Relaxed structures from a DFT study of the Σ83 (735)[11-2] symmetric tilt grain boundary in diamond-cubic Ge

They can include metastable forms and reference structures, such as a clean host or a free molecule. Learned potentials proposed many of the starting structures, and made any amorphous part.

The cleaved cell (Ge208), relaxed in r2SCAN with forces of up to 0.15 eV/Å left:
208
Lattice="13.9049 0 0 -1.1587 10.5567 0 0 0 45.6034" pbc="T T F"
Ge 2.181 4.343 6.715
Ge 8.786 4.51 6.744
Ge 5.082 7.18 6.705
Ge 0.042 5.301 7.472
Ge 12.208 7.014 7.527
Ge 6.632 5.448 7.568
Ge 9.664 6.729 7.707
Ge 13.139 0.748 7.803
Ge 2.716 6.753 7.831
Ge 6.256 0.653 7.862
Ge 1.59 8.943 8.148
Ge 8.529 8.965 8.051
Ge 6.078 8.861 8.346
Ge -0.834 9.105 8.473
Ge 9.436 2.722 8.689
Ge 10.842 0.499 8.799
Ge 2.538 2.665 8.755
Ge 3.976 0.443 8.917
Ge 0.271 2.14 9.622
Ge 6.076 4.264 9.596
Ge 13.097 4.382 9.632
Ge 7.244 2.102 9.66
Ge 9.608 6.325 10.184
Ge 3.752 4.123 10.341
Ge 10.713 4.129 10.272
Ge 2.659 6.346 10.29
Ge -0.815 8.22 10.83
Ge 6.136 8.21 10.761
Ge 7.261 6.027 10.927
Ge 0.339 6.06 11.033
Ge 9.536 10.195 11.212
Ge 2.653 10.214 11.349
Ge 10.732 8.046 11.495
Ge 3.831 8.052 11.6
Ge 0.303 1.49 11.996
Ge 7.278 1.479 12.032
Ge 0.351 9.916 12.184
Ge 7.278 9.883 12.169
Ge 10.738 3.399 12.617
Ge 11.861 1.226 12.697
Ge 3.795 3.405 12.675
Ge 4.973 1.259 12.851
Ge 0.319 5.307 13.35
Ge 7.29 5.3 13.279
Ge 1.471 3.141 13.408
Ge 8.43 3.135 13.447
Ge 10.73 7.234 13.821
Ge 4.966 5.073 14.047
Ge 11.87 5.066 14.011
Ge 3.831 7.264 13.957
Ge 0.328 9.132 14.521
Ge 7.274 9.143 14.543
Ge 1.506 6.986 14.693
Ge 8.437 6.984 14.654
Ge 11.822 0.439 15.02
Ge 4.964 0.504 15.222
Ge 11.876 8.88 15.209
Ge 4.976 8.914 15.409
Ge 1.477 2.39 15.728
Ge 8.426 2.412 15.809
Ge 2.624 0.24 15.934
Ge 9.548 0.247 15.986
Ge 13.02 2.107 16.318
Ge 11.866 4.277 16.333
Ge 4.973 4.309 16.385
Ge 6.137 2.152 16.674
Ge 1.503 6.208 17.012
Ge 8.438 6.234 16.989
Ge 2.659 4.038 17.142
Ge 9.579 4.066 17.229
Ge 11.846 8.082 17.518
Ge 6.127 5.989 17.746
Ge 13.052 5.96 17.651
Ge 4.972 8.165 17.802
Ge 1.436 10.024 18.266
Ge 2.6 7.894 18.432
Ge 9.53 7.935 18.381
Ge 8.366 10.075 18.382
Ge 12.99 1.275 18.583
Ge -0.917 9.674 18.945
Ge 6.152 1.403 19.097
Ge 6.098 9.777 19.392
Ge 2.65 3.23 19.467
Ge 9.578 3.343 19.609
Ge 3.792 1.075 19.704
Ge 10.784 1.204 19.67
Ge 0.259 2.965 19.838
Ge 13.016 5.119 19.921
Ge 6.123 5.234 20.046
Ge 7.312 3.113 20.538
Ge 2.572 7.005 20.711
Ge 9.46 7.185 20.705
Ge 3.816 4.936 20.779
Ge 10.748 5.114 20.847
Ge 12.937 8.62 21.203
Ge 0.286 6.564 21.47
Ge 7.182 6.795 21.617
Ge 0.031 1.731 21.847
Ge 11.669 0.665 21.912
Ge 6.001 8.922 21.898
Ge 3.694 0.128 21.98
Ge 10.678 8.753 22.174
Ge 3.589 8.483 22.401
Ge 0.18 10.341 22.385
Ge 7.635 3.208 23.12
Ge 4.09 5.255 23.17
Ge 11.019 5.392 23.269
Ge 6.534 5.36 23.527
Ge -0.445 5.42 23.556
Ge 0.581 3.219 23.665
Ge 4.227 1.347 24.008
Ge 11.146 1.381 24.159
Ge 9.892 3.469 24.19
Ge 2.965 3.434 24.263
Ge 6.585 9.921 24.256
Ge 6.59 1.541 24.59
Ge 10.295 7.89 24.639
Ge -0.297 10.178 24.772
Ge 3.172 8.108 24.926
Ge 13.406 1.64 25.129
Ge 8.88 10.073 25.234
Ge 2.019 10.299 25.51
Ge -0.29 6.241 25.837
Ge 6.644 6.209 25.801
Ge 5.449 8.36 25.824
Ge 12.402 8.358 25.875
Ge 3.103 4.247 26.538
Ge 10.001 4.255 26.498
Ge 2.038 6.461 26.494
Ge 8.98 6.496 26.456
Ge 6.617 2.343 26.973
Ge 5.468 4.515 27.179
Ge 12.358 4.591 27.228
Ge 13.491 2.432 27.36
Ge 10.025 0.386 27.604
Ge 3.159 0.493 27.8
Ge 8.888 2.582 27.87
Ge 1.954 2.632 27.966
Ge 5.449 9.117 28.214
Ge 12.364 9.117 28.252
Ge 5.486 0.735 28.476
Ge 12.301 0.675 28.538
Ge 8.942 7.238 28.834
Ge 1.995 7.234 28.857
Ge 0.786 9.363 29.066
Ge 7.736 9.36 29.089
Ge 5.463 5.289 29.518
Ge 12.374 5.339 29.567
Ge 4.305 7.458 29.645
Ge 11.218 7.489 29.701
Ge 8.909 3.372 30.202
Ge 1.975 3.408 30.256
Ge 0.82 5.573 30.289
Ge 7.786 5.567 30.275
Ge 5.484 1.489 30.818
Ge 12.346 1.456 30.854
Ge 4.314 3.645 30.954
Ge 11.234 3.645 30.954
Ge 0.812 10.132 31.393
Ge 7.745 10.121 31.447
Ge 0.782 1.715 31.573
Ge 7.779 1.736 31.642
Ge 4.309 8.218 32
Ge 11.226 8.242 32.041
Ge 3.137 10.372 32.184
Ge 10.048 10.383 32.269
Ge 0.822 6.327 32.644
Ge 7.778 6.346 32.642
Ge -0.351 8.476 32.755
Ge 6.584 8.495 32.879
Ge 4.299 4.4 33.286
Ge 11.243 4.4 33.304
Ge 3.145 6.569 33.432
Ge 10.099 6.565 33.458
Ge 0.779 2.481 33.9
Ge 7.775 2.478 33.982
Ge 6.634 4.651 34.025
Ge -0.332 4.668 34.061
Ge 4.321 0.557 34.547
Ge 11.232 0.581 34.616
Ge 3.112 2.698 34.615
Ge 10.084 2.787 34.774
Ge -0.341 9.238 35.058
Ge 6.496 9.162 35.27
Ge 13.571 0.852 35.374
Ge 6.593 0.897 35.463
Ge 3.315 7.351 35.814
Ge 10.188 7.319 35.854
Ge 1.971 9.448 35.922
Ge 8.847 9.418 35.954
Ge 6.6 5.506 36.379
Ge -0.365 5.36 36.472
Ge 12.538 7.646 36.6
Ge 2.08 5.441 36.678
Ge 9.013 5.369 36.773
Ge 3.26 3.307 37.03
Ge 5.486 7.7 37.043
Ge 10.354 3.35 37.223
Ge 5.733 3.365 37.266
Ge -0.15 1.889 37.688
Ge 10.322 0.133 37.992
Ge 6.605 1.238 38.016
Ge 0.928 10.27 37.989
Ge 12.53 3.975 38.284
Ge 11.544 10.395 38.43
Ge 8.929 1.945 38.822
Ge 2.097 1.986 38.84
Ge -0.794 8.587 38.898
